Relaxed surfaces of Mo3PdPtN (P213)

Miller indices refer to the conventional cell with roughly a = 6.9 Å. A slab's termination, or an adsorbate's site, needn't be the most stable one. Unless it was free, the lattice is the bulk crystal's, which may come from another functional.

A (111) slab (36 Mo, 12 N, 12 Pd and 12 Pt atoms), relaxed in r2SCAN with the first 24 atoms held:
72
Lattice="9.6692 0 0 4.8346 8.3738 0 0 0 25.7783" pbc="T T F"
Mo 5.201 1.217 11.237
Mo 3.288 3.261 11.237
Mo 6.015 3.896 11.237
Mo 8.854 4.106 11.834
Mo 11.355 5.615 11.834
Mo 8.798 7.026 11.834
N 10.89 3.496 11.851
N 7.252 5.568 11.851
N 10.866 7.683 11.851
Mo 10.034 1.64 12.432
Mo 6.072 7.238 12.432
Mo 12.901 7.87 12.432
Pt 2.987 1.067 13.094
Pt 7.252 2.054 13.094
Pt 4.265 5.253 13.094
Pd 4.835 2.791 13.63
N 0 0 13.805
Mo 5.566 -0.001 13.854
Mo 2.051 3.554 13.854
Mo 6.887 4.821 13.854
Pt 9.669 5.583 14.024
Pd 9.111 3.113 14.541
Pd 12.086 6.334 14.541
Pd 7.81 7.3 14.541
Mo 10.128 3.897 7.505
Mo 7.98 6.028 7.505
Mo 10.899 6.822 7.505
N 7.295 0.109 7.8
N 1.282 2.002 7.8
N 5.927 6.263 7.8
Mo 8.921 1.401 8.053
Mo 13.665 7.025 8.053
Mo 6.422 8.322 8.053
Mo 6.041 1.646 8.597
Mo 3.24 2.319 8.597
Mo 5.223 4.408 8.597
Pt 7.799 3.766 8.771
Pt 12.178 4.871 8.771
Pt 9.031 8.111 8.771
Pd 9.669 5.583 9.618
Mo 10.453 2.841 9.82
Mo 6.903 6.275 9.82
Mo 11.652 7.632 9.82
N 4.835 2.791 9.899
Pt 0 0 10.204
Pd 2.49 0.68 10.559
Pd 7.836 1.816 10.559
Pd 4.178 5.878 10.559
Mo 8.092 0.501 15.208
Mo 1.223 1.116 15.208
Mo 5.189 6.757 15.208
N 6.01 0.732 15.784
Mo 3.973 1.327 15.803
N 2.463 2.803 15.784
Mo 6.534 2.777 15.803
Mo 3.997 4.27 15.803
N 6.031 4.839 15.784
Mo 10.916 4.457 16.376
Mo 8.071 5.066 16.376
Mo 10.02 7.225 16.376
Pt 9.145 2.487 17.083
Pt 12.612 6.676 17.083
Pt 7.251 7.584 17.083
N 9.669 5.583 17.367
Mo 6.979 0.859 17.547
Mo 2.089 1.901 17.547
Mo 5.436 5.614 17.547
Pd 0 0 17.617
Pt 4.835 2.791 17.93
Pd 4.4 0.26 18.496
Pd 7.244 3.68 18.496
Pd 2.86 4.433 18.496

A (221) slab (60 Mo, 20 N, 20 Pd and 20 Pt atoms), relaxed in r2SCAN with the first 39 atoms held:
120
Lattice="9.6692 0 0 4.8346 14.5038 0 0 0 25.8361" pbc="T T F"
Mo 1.237 1.349 10.836
Pd 12.086 9.111 10.832
Pt 2.987 3.649 10.873
Pd 4.835 5.454 10.92
Mo 11.72 6.249 10.929
Mo 8.854 12.677 11.113
Mo 5.201 9.735 11.325
N 10.89 12.095 11.296
Pd 9.111 6.012 11.709
N 9.669 2.816 11.848
Mo 5.566 2.829 11.896
Pt 13.934 14.124 12.013
N 6.031 8.066 12.435
Mo 10.034 10.466 12.36
Mo 3.964 7.429 12.597
Pt 4.835 0.19 12.819
Pd 2.975 1.983 12.849
Mo 10.849 4.254 12.875
Mo 8.067 8.404 12.943
Pt 7.252 11.045 12.884
Mo 6.887 13.915 12.863
Mo 8.123 3.644 13.048
N 2.417 6.031 13.011
Mo 6.52 6.071 12.981
Pd 7.252 1.054 13.111
Mo 10.906 7.795 13.115
Pt 12.656 10.095 13.152
Pd 4.835 11.901 13.199
Mo 11.72 12.695 13.208
Mo 4.02 4.62 13.392
Mo 10.036 1.677 13.604
N 6.055 4.037 13.575
Pd 9.111 12.458 13.988
N 9.669 9.262 14.127
Mo 5.566 9.275 14.175
Pt 9.099 6.066 14.292
Mo 5.2 2.409 14.639
N 1.197 0.008 14.714
Mo 13.633 13.875 14.876
Pt 4.499 1.292 7.561
Mo 10.425 4.402 7.656
N 4.842 4.818 7.713
N 10.858 9.586 7.903
Mo 5.114 11.838 8.043
Pd 7.786 3.789 8.093
Mo 8.933 9.125 8.237
Pt 12.151 12.68 8.339
Pt 9.625 1.918 8.371
N 7.324 7.74 8.352
Pt 7.654 11.674 8.4
Mo 6.978 1.026 8.484
Pd 2.46 2.605 8.493
Mo 6.115 6.042 8.472
Mo 12.77 10.047 8.479
Mo 3.189 5.175 8.589
Mo 11.231 7.689 8.593
Pd 9.646 13.417 8.592
Mo 6.032 9.363 8.693
Mo 6.989 14.399 8.768
Mo 8.837 6.381 8.881
Mo 5.234 3.32 9.094
N 10.831 5.71 9.091
Pd 14.049 14.068 9.343
Pt 4.138 7.636 9.417
Mo 10.431 10.97 9.495
N 4.776 10.833 9.665
Mo 9.981 4.043 10.087
N 6.004 1.613 10.176
Mo 3.976 0.952 10.316
Pt 7.252 4.58 10.545
Pd 7.811 10.138 10.52
Mo 6.863 7.519 10.559
Pt 9.629 8.301 10.649
Mo 6.04 12.328 10.58
Mo 8.054 1.922 10.672
N 7.258 14.061 10.743
Mo 11.347 14.13 10.661
Mo 12.92 11.686 10.814
Pd 2.989 8.424 15.088
Pt 2.517 3.125 15.154
Mo 2.07 5.906 15.175
Pt 4.782 6.514 15.154
Mo 10.862 10.703 15.163
Mo 3.188 0.401 15.267
Pd 9.651 3.782 15.347
Mo 8.111 10.099 15.329
Mo 6.528 12.524 15.29
N 12.09 12.497 15.287
Pd 7.209 7.488 15.364
Mo 10.949 14.268 15.424
Pt 7.827 1.945 15.496
Mo 6.803 4.646 15.53
Mo 4.029 11.08 15.683
N 6.04 10.503 15.827
Mo 10.051 8.095 15.958
N 4.814 1.288 16.326
Mo 0.744 1.134 16.497
Pt 9.135 12.557 16.67
Pd 4.149 4.463 16.8
Mo 5.189 8.74 16.849
Mo 8.782 5.738 17.037
N 10.793 6.478 17.069
Mo 11.799 12.239 17.248
Mo 6.064 2.722 17.327
Mo 3.196 6.972 17.302
Mo 1.504 4.483 17.363
Pt 12.181 9.554 17.374
Pt 4.789 13.109 17.362
Mo 3.078 2.05 17.502
Mo 6.102 6.178 17.516
Mo 6.976 11.071 17.492
Pd 7.714 0.433 17.673
N 7.293 4.419 17.654
Pt 7.689 8.424 17.737
Pd 9.64 10.216 17.668
Mo 8.974 3.047 17.763
Pd 7.26 13.936 17.81
Mo 5.112 0.206 17.893
N 1.205 2.497 18.089
Pd 4.559 10.735 18.58

A (110) slab (36 Mo, 12 N, 12 Pd and 12 Pt atoms), relaxed in r2SCAN:
72
Lattice="6.8371 0 0 0 9.6692 0 0 0 28.4083" pbc="T T F"
Pd 1.318 4.849 7.539
Mo 1.925 7.52 7.643
Mo 6.633 9.402 7.645
Pt 0.486 2.305 7.732
Pd 2.432 0.445 7.784
Pt 6.287 6.733 8.05
N 4.271 3.609 8.25
Mo 4.797 1.698 8.589
Mo 3.792 5.577 8.603
Mo 4.273 8.366 8.865
Mo 2.559 3.176 9.32
Mo 6.005 4.088 9.387
N 2.602 7.209 9.46
N 5.923 9.662 9.453
Mo 0.866 8.494 9.823
Mo 1.385 5.593 10.193
Mo 0.252 1.576 10.299
Pt 2.92 0.596 10.406
N 0.847 3.607 10.604
Pd 5.568 6.658 10.55
Pd 4.661 2.387 11.164
Pt 3.837 4.836 11.173
Mo 5.432 9.289 11.421
Mo 3.105 7.619 11.461
Mo 6.51 4.476 12.13
Mo 2.036 2.772 12.174
Pd 1.319 0.017 12.402
Pt 0.405 7.255 12.417
Pt 6.403 1.833 13.001
Pd 2.095 5.394 12.983
N 4.259 8.481 13.015
Mo 3.719 0.863 13.369
Mo 4.763 6.433 13.366
Mo 4.24 3.605 13.758
N 2.535 2.416 14.216
N 5.953 4.836 14.193
Mo 2.569 7.995 14.184
Mo 5.987 8.926 14.224
Mo 0.821 3.647 14.65
Mo 1.344 0.819 15.042
Mo 0.3 6.389 15.039
Pd 5.514 1.858 15.425
Pt 2.984 5.419 15.408
N 0.84 8.44 15.393
Pd 4.738 7.235 16.007
Pt 3.823 9.667 15.991
Mo 5.455 4.48 16.235
Mo 3.092 2.776 16.278
Mo 6.523 9.302 16.947
Mo 2.013 7.632 16.988
Pt 0.419 2.416 17.235
Pd 1.242 4.865 17.244
N 4.265 3.645 17.804
Pd 2.149 0.594 17.858
Pt 6.339 6.656 18.002
Mo 3.671 5.676 18.109
Mo 4.803 1.659 18.215
Mo 4.285 8.427 18.586
N 6.02 0.043 18.949
Mo 2.586 3.164 19.021
N 2.504 7.259 18.956
Mo 5.977 4.075 19.089
Mo 0.855 8.555 19.543
Mo 0.373 1.675 19.806
Mo 1.378 5.554 19.819
N 0.853 3.643 20.159
Pt 2.868 0.519 20.358
Pd 5.851 6.807 20.624
Pt 3.905 4.947 20.677
Mo 3.215 7.519 20.764
Mo 5.344 9.401 20.766
Pd 4.737 2.403 20.869

A (210) slab (48 Mo, 16 N, 16 Pd and 16 Pt atoms), relaxed in r2SCAN:
96
Lattice="6.8371 0 0 0 15.2883 0 0 0 26.6307" pbc="T T F"
Pd 1.295 2.444 7.475
N 6.09 12.835 7.456
Mo 4.904 14.468 7.566
N 4.236 1.101 7.677
Pd 5.415 9.418 7.664
Pt 3.986 7.177 7.847
Mo 0.65 11.591 7.844
Mo 2.151 5.059 8.271
Pt 6.395 4.245 8.485
Pt 2.879 12.86 8.505
Mo 3.79 2.859 8.634
Mo 2.584 0.355 8.697
Mo 6.397 6.94 8.776
Mo 5.978 1.133 8.967
Mo 3.138 9.902 9.004
Mo 0.265 13.888 8.996
Mo 5.364 11.723 9.259
Pd 2.034 7.42 9.544
Pt 0.442 9.472 9.516
Mo 4.233 5.387 9.789
N 0.856 0.406 9.947
N 2.578 4.114 9.967
Pd 4.555 14.24 10.093
Mo 1.395 2.392 10.19
Mo 4.773 8.328 10.346
Pd 1.439 11.709 10.421
N 4.325 10.398 10.595
Mo 0.865 5.198 10.713
N 5.977 6.48 10.664
Pd 5.581 3.277 10.789
Pt 3.864 1.346 10.872
Mo 2.057 14.393 11.171
Mo 2.585 9.528 11.545
Pt 6.428 13.181 11.55
Mo 6.525 0.703 11.643
Mo 3.769 12.154 11.702
Pt 2.99 6.69 11.913
Mo 0.336 7.692 11.929
Mo 6.043 10.374 11.907
Mo 3.131 3.896 12.021
Mo 5.485 5.509 12.439
Pd 2.108 1.316 12.769
Pt 0.401 3.257 12.774
N 0.885 9.529 12.878
N 2.558 13.36 12.949
Mo 4.251 14.657 12.907
Pd 4.745 8.215 13.069
Mo 1.354 11.58 13.172
Mo 4.773 2.179 13.459
Pd 1.326 5.544 13.562
N 5.977 0.4 13.682
Mo 0.833 14.391 13.724
N 4.303 4.231 13.753
Pt 3.82 10.503 13.857
Pd 5.527 12.444 13.862
Mo 2.067 8.25 14.192
Mo 6.55 9.863 14.61
Mo 2.625 3.386 14.724
Mo 3.754 6.068 14.702
Pt 6.409 7.07 14.718
Mo 0.35 1.606 14.929
Mo 3.106 13.056 14.988
Pt 3.009 0.579 15.081
Mo 6.004 4.232 15.085
Mo 5.475 14.655 15.459
Pd 2.163 10.482 15.842
Pt 0.446 12.414 15.758
Mo 4.283 8.561 15.918
N 0.907 3.361 16.036
N 2.559 7.28 15.966
Pd 4.857 2.05 16.21
Mo 1.354 5.431 16.285
Mo 4.814 11.367 16.44
Pd 1.137 14.808 16.538
N 5.997 9.646 16.664
N 4.274 13.354 16.684
Mo 0.814 8.373 16.842
Pt 3.861 4.288 17.115
Pd 5.453 6.34 17.087
Mo 1.946 2.036 17.372
Mo 6.557 3.858 17.627
Mo 3.683 15.16 17.635
Mo 2.56 12.626 17.664
Mo 2.979 6.819 17.854
Mo 6.003 13.405 17.934
Mo 0.372 10.901 17.996
Pt 6.298 0.899 18.126
Pt 2.976 9.515 18.146
Mo 5.57 8.701 18.359
Mo 4.068 2.169 18.787
Pt 0.567 6.583 18.784
Pd 1.997 4.341 18.967
N 0.818 12.659 18.954
Mo 1.486 14.58 19.064
N 2.671 0.925 19.175
Pd 4.714 11.315 19.156

A (201) slab (48 Mo, 16 N, 16 Pd and 16 Pt atoms), relaxed in r2SCAN:
96
Lattice="6.8371 0 0 0 15.2883 0 0 0 26.6685" pbc="T T F"
N 2.471 3.241 7.491
Mo 3.628 1.601 7.574
Pd 4.262 9.323 7.57
Pt 0.605 13.563 7.668
N 4.307 14.98 7.662
Mo 1.178 4.595 7.909
Pt 3.176 6.812 7.894
Pd 2.613 11.686 8.031
Mo 6.787 11.055 8.333
Pd 5.699 3.222 8.473
Mo 4.816 13.317 8.593
Mo 6.012 0.443 8.733
Mo 1.968 9.195 8.822
Mo 2.533 14.97 8.894
Mo 1.42 2.189 8.998
Mo 5.419 6.117 9.053
Mo 3.22 4.364 9.31
Pt 6.236 8.646 9.316
Pd 1.188 6.701 9.662
Mo 4.25 10.531 9.875
N 5.901 11.877 9.923
N 0.848 0.363 9.989
Pt 4.021 1.853 10.108
Mo 0.192 13.64 10.28
Pt 0.263 4.368 10.435
Mo 3.702 7.768 10.409
Pt 2.859 12.749 10.572
N 4.222 5.659 10.652
N 2.538 9.555 10.717
Mo 0.813 10.854 10.697
Pd 4.597 14.695 10.875
Mo 6.501 1.679 11.166
Pd 2.105 2.866 11.559
Mo 5.942 6.537 11.623
Mo 2.012 0.074 11.679
Mo 4.734 3.928 11.743
Mo 2.521 5.68 11.94
Pd 5.59 9.311 11.88
Mo 1.382 8.309 12.005
Mo 5.418 12.123 11.962
Mo 3.096 10.568 12.469
Pd 1.33 12.801 12.721
Pt 6.392 14.719 12.777
Mo 4.263 1.366 12.938
N 0.812 6.486 12.928
N 5.963 2.683 12.974
Pt 3.823 7.852 13.138
Mo 0.314 4.439 13.217
Pt 0.404 10.494 13.53
Mo 3.733 13.907 13.451
N 2.544 0.375 13.695
Mo 0.844 1.692 13.731
N 4.231 11.86 13.74
Pt 2.973 3.627 13.892
Pd 4.748 5.545 13.948
Mo 6.515 7.778 14.199
Mo 1.999 6.223 14.706
Mo 4.801 10.037 14.663
Mo 5.94 12.666 14.729
Pd 2.171 9.035 14.788
Mo 1.316 14.418 14.925
Mo 5.431 2.983 14.989
Mo 2.523 11.809 15.046
Pd 5.524 0.192 15.109
Mo 3.082 1.379 15.503
Pd 1.178 3.651 15.794
Mo 4.232 7.492 15.971
N 5.957 8.791 15.951
N 0.804 12.687 16.016
Pt 6.278 5.597 16.097
Pt 3.682 13.978 16.234
Mo 0.284 10.578 16.259
Mo 3.61 4.706 16.389
Pt 0.603 1.204 16.561
N 4.266 2.695 16.679
N 2.482 6.469 16.746
Mo 0.832 7.815 16.793
Pd 4.606 11.645 17.007
Pt 2.817 9.7 17.352
Mo 6.638 13.982 17.358
Mo 2.001 12.229 17.615
Mo 4.839 0.869 17.671
Mo 5.952 3.376 17.774
Mo 5.386 9.151 17.847
Mo 2.593 2.615 17.935
Mo 1.397 5.029 18.076
Pd 2.281 15.124 18.195
Mo 3.369 7.291 18.336
Pd 6.032 6.66 18.637
Pt 6.595 11.534 18.774
Mo 4.597 13.751 18.759
N 0.888 3.366 19.007
Pt 4.023 4.783 19.001
Mo 0.21 1.456 19.094
Pd 0.844 9.023 19.099
N 5.889 15.105 19.177

A (100) slab (24 Mo, 8 N, 8 Pd and 8 Pt atoms), relaxed in r2SCAN:
48
Lattice="6.8371 0 0 0 6.8371 0 0 0 27.5391" pbc="T T F"
Pd 4.545 2.193 7.237
Mo 0.128 0.715 7.548
N 5.936 5.942 7.792
Mo 2.172 3.128 8.021
Pt 2.822 0.348 8.131
Mo 4.281 4.807 8.391
Pt 6.409 2.985 8.883
Mo 0.78 5.452 8.947
Mo 5.486 0.267 9.515
N 2.54 4.338 9.561
Pd 1.323 1.379 9.982
Mo 3.737 2.624 9.968
Pd 5.552 4.659 10.724
Mo 3.12 6.023 10.695
N 4.27 0.897 11.198
Mo 1.344 3.744 11.282
Pt 0.408 6.413 11.608
Mo 6.038 2.077 11.763
Mo 2.601 1.347 12.391
Pt 3.823 3.842 12.461
Mo 4.753 6.546 12.872
N 0.879 2.548 12.953
Mo 6.524 4.231 13.422
Pd 2.093 5.538 13.377
Mo 0.313 0.812 14.117
Pd 4.744 2.12 14.162
N 5.958 5.966 14.586
Mo 2.085 3.127 14.667
Pt 3.014 0.423 15.078
Mo 4.236 4.766 15.148
Mo 0.799 5.496 15.777
Pt 6.429 2.994 15.931
Mo 5.493 0.325 16.257
N 2.567 4.315 16.341
Pd 1.285 1.241 16.815
Mo 3.717 2.605 16.844
Pd 5.514 4.797 17.557
Mo 3.1 6.043 17.571
N 4.297 0.919 17.979
Mo 1.351 3.685 18.025
Mo 6.057 2.034 18.592
Pt 0.428 6.404 18.656
Mo 2.556 1.388 19.148
Pt 4.015 3.766 19.408
Mo 4.665 6.547 19.518
N 0.901 2.523 19.747
Mo 6.709 4.133 19.991
Pd 2.292 5.612 20.302

A (211) slab (48 Mo, 16 N, 16 Pd and 16 Pt atoms), relaxed in r2SCAN with the first 38 atoms held:
96
Lattice="9.6692 0 0 0 11.8423 0 0 0 25.7557" pbc="T T F"
Mo 1.18 5.027 10.985
Pd 9.111 7.136 11.047
Mo 6.887 8.974 10.969
Mo 5.2 2.502 11.359
N 6.055 4.446 11.43
Pt 0 9.636 11.383
Mo 4.02 5.027 11.617
Pt 7.822 1.741 11.792
N 4.835 0.498 12.107
Pt 2.417 2.672 12.121
N 2.417 6.4 12.121
Mo 6.52 6.449 12.12
Pd 2.417 10.172 12.121
Mo 0.732 0.481 12.153
Pd 7.81 11.083 12.443
Mo 3.964 7.78 12.591
N 6.031 8.393 12.826
Pd 0 3.188 12.873
Mo 5.201 10.397 12.883
Pt 9.099 5.688 13.187
Mo 1.237 7.78 13.225
Mo 6.885 3.832 13.338
Mo 8.067 8.376 13.436
Mo 3.288 0.481 13.565
Mo 6.015 1.08 13.776
Pd 4.277 3.188 13.839
Mo 2.052 5.027 13.76
N 1.221 0.498 14.221
Pt 4.835 5.688 14.175
Mo 0.365 10.397 14.15
Mo 8.854 1.08 14.409
Pt 2.987 9.636 14.583
Mo 1.686 2.502 14.911
N 7.252 2.452 14.912
Pd 7.252 6.225 14.912
N 0 8.393 14.898
Mo 5.566 8.376 14.945
Pt 7.252 10.567 14.912
Pd 9.624 10.973 7.254
Pt 9.284 1.741 7.624
Mo 1.114 3.906 7.904
Pd 4.122 10.815 7.909
Mo 6.849 11.676 7.979
Mo 8.288 4.391 8.064
Mo 2.117 0.892 8.337
Mo 3.081 8.287 8.265
Mo 6.199 8.972 8.422
N 1.12 8.386 8.464
Pt 4.784 1.464 8.655
Mo 0.408 6.429 8.676
Pt 3.007 5.672 8.918
Mo 8.889 8.964 8.927
Pt 7.343 6.655 9.013
Pd 7.219 2.3 9.222
Mo 1.682 10.336 9.313
N 7.306 10.329 9.391
Mo 5.477 4.445 9.491
N 0.006 4.455 9.456
Pd 3.041 3.156 9.576
Mo 8.811 11.715 9.781
Pd 4.905 7.134 9.986
N 1.153 0.474 10.059
Mo 0.405 2.468 10.127
Pt 4.276 9.681 10.304
Mo 6.104 11.751 10.449
Mo 2.075 7.75 10.507
Mo 3.201 0.459 10.656
Mo 8.067 4.429 10.814
Pd 3.007 7.123 15.302
Mo 8.833 3.808 15.395
Pd 4.829 11.153 15.52
N 1.208 4.473 15.577
Mo 0.358 6.526 15.705
Pt 4.084 1.747 15.976
Mo 6.073 3.817 16.024
Mo 1.866 11.715 16.169
Mo 3.248 4.449 16.317
Mo 8.04 8.345 16.309
Mo 1.267 9.004 16.535
Mo 6.924 1.149 16.612
Pd 8.998 10.914 16.828
Pt 9.654 1.662 16.947
Mo 5.37 6.383 16.935
Mo 4.063 9.041 17.042
N 6.045 8.377 17.098
Pt 8.089 5.715 17.326
Mo 0.714 4.292 17.5
N 4.882 4.537 17.577
N 2.441 10.281 17.625
Mo 6.266 10.533 17.555
Pt 2.141 6.543 17.706
Pd 2.428 2.259 17.911
Mo 3.884 11.616 17.911
Mo 5.248 2.49 18.118
Pd 7.848 3.211 18.102
N 5.865 0.51 18.315

A (312) slab (72 Mo, 24 N, 24 Pd and 24 Pt atoms), relaxed in r2SCAN with the first 56 atoms held:
144
Lattice="11.8423 0 0 -3.9474 14.7699 0 0 0 25.3783" pbc="T T F"
Pd 7.136 8.481 10.739
Mo 6.449 11.125 10.679
N 4.446 10.299 10.779
Mo 8.376 5.881 10.945
Mo 1.08 14.383 10.945
Mo 10.397 1.344 11.009
Mo 1.08 2.551 11.04
Mo -3.466 13.133 10.986
N 0.498 0.517 11.241
N 2.452 4.22 11.231
Pd 6.225 4.22 11.231
Pt 10.567 4.22 11.231
Mo -0.115 9.557 11.444
Pd -0.759 12.213 11.442
Pd -0.759 6.736 11.513
N 8.393 1.844 11.674
Pt 1.741 7.355 11.714
Mo 8.974 10.495 11.709
Mo 4.429 8.416 11.763
Pt 1.741 11.729 11.878
Pt 5.688 13.621 11.93
Mo 2.502 0.191 12.006
Mo 3.832 2.79 11.985
Mo 3.832 5.587 12.093
Mo 6.449 1.631 12.506
N 4.446 0.804 12.606
Pd 3.188 13.756 12.567
Mo 8.376 3.638 12.814
Mo 1.08 4.888 12.772
Mo 6.449 6.619 12.837
Mo 4.429 11.156 12.772
Mo 8.974 7.826 12.867
N 8.393 5.792 13.068
N -1.495 9.495 13.059
Pd 2.278 9.495 13.059
Pt 6.619 9.495 13.059
Mo 11.727 0.062 13.271
Pd 11.083 2.719 13.269
Pd 7.136 12.011 13.34
Mo 8.974 1 13.537
N 4.446 7.119 13.502
Pt -2.206 12.63 13.542
Mo 0.481 13.691 13.59
Pt 1.741 2.234 13.705
Pt 5.688 4.126 13.757
Mo -1.446 5.466 13.833
Mo -0.115 8.065 13.812
Mo -0.115 10.862 13.92
Mo 2.502 6.905 14.333
Pd 3.188 4.261 14.394
N 0.498 6.079 14.434
Mo 4.429 1.661 14.599
Mo 4.429 8.913 14.641
Mo 8.974 10.163 14.6
Mo 2.502 11.894 14.664
Mo 5.027 13.101 14.694
Pd 6.814 1.772 7.422
N 4.474 4.937 7.435
Pt 2.707 8.459 7.537
Pd -1.739 8.635 7.453
Mo 0.584 10.018 7.523
Mo 4.36 2.985 7.572
Mo 8.817 3.762 7.598
Mo 2.305 5.602 7.649
Mo 5.036 6.893 7.625
N 6.424 8.351 7.633
Pd 3.095 11.114 7.717
Mo 3.815 13.835 8.008
N 0.408 6.032 8.058
Pt 5.696 11.631 8.07
Pt 9.347 1.276 8.281
Pt 1.773 3.036 8.307
Mo 1.07 14.598 8.319
Mo 6.402 4.502 8.397
Mo 7.702 7.019 8.436
Mo 8.313 12.502 8.4
Mo 7.714 9.765 8.477
Pd -0.767 3.158 8.846
Mo -1.393 5.861 8.852
N 8.427 5.135 8.981
Mo 5.028 9.242 8.971
Mo 0.492 7.862 9.116
Pt -1.252 13.554 9.096
Mo 0.536 0.714 9.23
Mo -1.443 10.808 9.166
Mo 1.05 11.986 9.242
Pd 6.258 13.821 9.331
N 2.421 13.658 9.448
Mo 3.766 4.376 9.535
N 0.498 9.963 9.492
Pd 3.217 1.348 9.625
Pd 3.191 7.033 9.626
Pt 5.74 2.052 9.798
Mo 8.343 3.187 9.947
Mo 1.08 5.233 9.92
N 8.403 11.254 9.906
Pt -2.197 8.292 10.014
Pt 5.644 6.467 10.149
Mo 3.829 12.267 10.122
Mo 2.513 9.71 10.208
Mo 7.784 0.284 10.291
Pd 2.25 0.017 14.871
N 4.437 11.097 14.869
N 6.377 14.742 14.859
Pd 7.173 2.453 15.037
Pt 2.711 14.68 14.978
Mo 7.77 5.366 15.111
Pd 7.098 7.992 15.088
Pt 9.637 3.294 15.344
N 0.48 12.464 15.252
Mo 4.985 6.263 15.402
Mo 0.479 4.204 15.5
Mo 7.753 13.348 15.624
Mo -0.159 1.329 15.723
Pt 9.606 7.516 15.697
Pt 1.688 9.402 15.661
Mo 6.491 10.795 15.656
Mo -1.455 12.227 16.121
Mo 0.498 6.997 16.19
N 8.425 11.433 16.25
Mo 9.015 0.675 16.421
Mo 5.095 3.543 16.404
Pd -0.807 9.605 16.403
Mo 0.426 14.264 16.437
Mo 2.418 2.333 16.476
Pt 2.667 5.233 16.724
Mo 3.943 10.564 16.727
N 4.369 1.626 16.794
N 6.323 5.2 16.753
Pd 3.296 7.793 16.932
Mo 0.961 11.601 16.928
Pd 10.127 5.28 17.004
Mo 8.412 9.616 16.988
N 0.537 2.783 17.055
Pt 5.814 8.712 17.243
Pd 2.95 13.251 17.197
Mo 6.52 1.358 17.306
Mo 7.788 3.77 17.268
Mo 7.544 6.598 17.294
Pt 5.539 12.727 17.292
Pt -2.239 14.466 17.388
Mo 10.379 2.508 17.658
N 8.327 1.908 17.993
Pd 7.11 14.711 18.109
